Relaxed structures: Cccm SrGa2Te4(010) on P63mc InN(10-10)

1 cell of SrGa2Te4(010) on 4 of InN(10-10), with [100] along [1-21-3]; the film is strained by +4.9% and −1.9% in the plane and −0.6% along its normal. The learned potential PET-MAD placed the film on the substrate, for up to three pairs of terminations. DFT then relaxed up to 6 Å on each side of the interface, with the rest of the substrate held and the rest of the film rigid, and the same atoms of each slab alone.

The interface (16 Ga, 64 In, 64 N, 8 Sr and 32 Te atoms), relaxed in r2SCAN+rVV10:
184
Lattice="3.5404 5.723 0 -10.6212 5.723 0 0 0 60.48" pbc="T T F"
N -5.312 3.538 7.028
N -1.771 3.538 7.028
N 1.769 3.538 7.028
N -5.312 9.261 7.028
In -8.853 5.551 7.317
In -5.313 5.551 7.317
In -1.772 5.551 7.317
In 1.768 5.551 7.317
N -0.002 0.724 8.042
In -3.54 2.881 7.959
In 0 2.881 7.959
N -7.083 6.447 8.042
N -3.542 6.447 8.042
N -0.002 6.447 8.042
In -7.081 8.604 7.959
In -3.54 8.604 7.959
N -3.541 3.559 10.076
N -0.001 3.559 10.076
In -7.082 5.714 10.144
In -3.541 5.714 10.144
In -0.001 5.714 10.144
N -7.081 9.282 10.076
N -3.541 9.282 10.076
In -7.082 11.437 10.144
In -5.311 2.888 11.093
In -1.771 2.888 11.093
In 1.77 2.888 11.093
N -8.852 6.438 11.104
N -5.312 6.438 11.104
N -1.772 6.438 11.104
N 1.769 6.438 11.104
In -5.311 8.611 11.093
N -5.311 3.566 13.149
N -1.77 3.566 13.149
N 1.77 3.566 13.149
In -8.851 5.734 13.149
In -5.311 5.734 13.149
In -1.77 5.734 13.149
In 1.77 5.734 13.149
N -5.311 9.289 13.149
N 0 0.705 14.171
In -3.54 2.872 14.171
In 0 2.872 14.171
N -7.081 6.428 14.171
N -3.54 6.428 14.171
N 0 6.428 14.171
In -7.081 8.595 14.171
In -3.54 8.595 14.171
In 0 0.011 16.215
N -3.54 3.566 16.215
N 0 3.566 16.215
In -7.081 5.734 16.215
In -3.54 5.734 16.215
In 0 5.734 16.215
N -7.081 9.289 16.215
N -3.54 9.289 16.215
In -5.311 2.872 17.237
In -1.77 2.872 17.237
In 1.77 2.872 17.237
N -8.851 6.428 17.237
N -5.311 6.428 17.237
N -1.77 6.428 17.237
N 1.77 6.428 17.237
In -5.311 8.595 17.237
N -5.311 3.566 19.281
N -1.77 3.566 19.281
N 1.77 3.566 19.281
In -8.851 5.734 19.281
In -5.311 5.734 19.281
In -1.77 5.734 19.281
In 1.77 5.734 19.281
N -5.311 9.289 19.281
N 0 0.705 20.303
In -3.54 2.872 20.303
In 0 2.872 20.303
N -7.081 6.428 20.303
N -3.54 6.428 20.303
N 0 6.428 20.303
In -7.081 8.595 20.303
In -3.54 8.595 20.303
In 0 0.011 22.347
N -3.54 3.566 22.347
N 0 3.566 22.347
In -7.081 5.734 22.347
In -3.54 5.734 22.347
In 0 5.734 22.347
N -7.081 9.289 22.347
N -3.54 9.289 22.347
In -5.311 2.872 23.369
In -1.77 2.872 23.369
In 1.77 2.872 23.369
N -8.851 6.428 23.369
N -5.311 6.428 23.369
N -1.77 6.428 23.369
N 1.77 6.428 23.369
In -5.311 8.595 23.369
N -5.319 3.593 25.402
N -1.746 3.575 25.413
N 1.777 3.569 25.41
In -8.854 5.741 25.445
In -1.782 5.743 25.404
In 1.793 5.733 25.402
In -5.313 5.768 25.441
N -5.322 9.292 25.413
In 0.027 2.823 26.383
In -3.546 2.903 26.365
N 0.009 6.464 26.354
In -7.086 8.581 26.427
In -3.544 8.587 26.389
N -0.021 0.674 26.482
N -7.085 6.422 26.454
N -3.521 6.424 26.456
N -3.534 3.614 28.445
In 0.011 5.739 28.358
N 0.056 3.584 28.45
N -7.105 9.304 28.496
N -3.54 9.3 28.451
In -7.086 5.744 28.581
In 3.503 5.733 28.622
In -3.5 5.782 28.584
In -1.74 2.766 29.159
In -5.315 8.462 29.277
In -1.773 8.52 29.317
In -8.828 8.427 29.423
N -8.874 6.369 29.487
N -5.29 6.421 29.482
N -1.666 6.405 29.522
N 1.668 6.455 29.569
Sr -0.091 6.408 31.508
Te -5.568 3.606 32.08
Te 1.771 3.748 32.111
Ga 0.892 2.159 33.968
Ga -4.514 5.088 33.982
Te -8.803 5.458 33.98
Te -5.446 7.506 33.958
Te -1.732 1.8 34.065
Te -1.906 5.428 34.103
Ga -2.868 7.884 34.159
Ga 2.805 5.091 34.251
Te -5.322 3.637 36.038
Te 1.664 3.588 36.063
Sr -7.14 6.476 36.91
Sr -1.833 3.61 36.958
Te 0.007 0.818 37.815
Te -3.665 6.409 37.816
Ga 2.566 5.048 39.737
Ga -2.685 7.901 39.736
Te -3.594 2.582 39.827
Te -7.149 4.65 39.849
Te -0.067 4.65 39.821
Te -7.134 8.302 39.849
Ga 0.855 2.176 39.935
Ga -4.516 5.051 39.937
Te -0.127 0.688 41.857
Te -3.532 6.545 41.856
Sr -5.37 9.338 42.715
Sr -0.063 6.471 42.763
Te -5.435 3.548 43.621
Te 1.777 3.68 43.62
Ga 0.796 2.187 45.542
Ga -4.455 5.039 45.541
Te -1.837 1.789 45.627
Te -1.823 5.444 45.632
Ga 2.625 5.038 45.74
Te -8.904 5.441 45.654
Te -5.379 7.512 45.654
Ga -2.746 7.912 45.742
Te 1.643 3.55 47.661
Te -5.302 3.684 47.661
Sr -7.14 6.476 48.52
Sr -1.833 3.61 48.568
Te -0.061 0.729 49.417
Te -3.587 6.499 49.418
Te -6.939 4.713 51.343
Ga 2.375 5.034 51.343
Ga -2.492 7.914 51.346
Te -7.336 8.24 51.349
Te -3.464 2.646 51.519
Te -0.196 4.585 51.506
Ga 0.646 2.114 51.552
Ga -4.302 5.116 51.553
Te -0.208 0.569 53.508
Te -3.456 6.667 53.511
Sr -5.369 9.346 53.501

The strained slab of Cccm SrGa2Te4(010) alone (16 Ga, 8 Sr and 32 Te atoms), relaxed in r2SCAN+rVV10:
56
Lattice="3.5404 5.723 0 -10.6212 5.723 0 0 0 34.56" pbc="T T F"
Sr -0.062 6.484 6.446
Te -5.513 3.449 6.496
Te 1.848 3.792 6.495
Ga 0.98 2.259 8.449
Ga -4.643 4.98 8.451
Te -8.789 5.516 8.473
Te -5.491 7.447 8.478
Ga 2.81 5.046 8.649
Te -1.649 1.829 8.662
Te -2.014 5.412 8.663
Ga -2.929 7.918 8.652
Te -5.374 3.607 10.583
Te 1.711 3.634 10.578
Sr -7.144 6.483 11.448
Sr -1.837 3.616 11.496
Te 0.003 0.825 12.353
Te -3.669 6.416 12.354
Ga 2.562 5.055 14.275
Ga -2.689 7.907 14.274
Te -3.598 2.589 14.365
Te -7.153 4.657 14.386
Te -0.071 4.657 14.359
Te -7.138 8.309 14.387
Ga 0.851 2.183 14.473
Ga -4.52 5.057 14.475
Te -0.131 0.695 16.394
Te -3.536 6.552 16.394
Sr -0.067 6.478 17.301
Sr -5.374 9.344 17.253
Te -5.439 3.554 18.159
Te 1.773 3.686 18.158
Ga 0.792 2.193 20.08
Ga -4.459 5.046 20.079
Te -1.841 1.796 20.164
Te -8.908 5.447 20.192
Te -1.828 5.45 20.17
Te -5.383 7.518 20.192
Ga 2.621 5.044 20.278
Ga -2.75 7.919 20.28
Te 1.639 3.556 22.2
Te -5.306 3.69 22.199
Sr -1.837 3.616 23.106
Sr -7.144 6.483 23.058
Te -0.065 0.735 23.955
Te -3.591 6.505 23.956
Te -6.943 4.719 25.881
Ga 2.371 5.04 25.881
Ga -2.496 7.921 25.884
Te -7.341 8.246 25.887
Te -0.2 4.592 26.044
Ga 0.642 2.12 26.09
Te -3.468 2.653 26.057
Ga -4.306 5.122 26.091
Te -0.212 0.575 28.045
Te -3.46 6.673 28.049
Sr -5.373 9.353 28.039
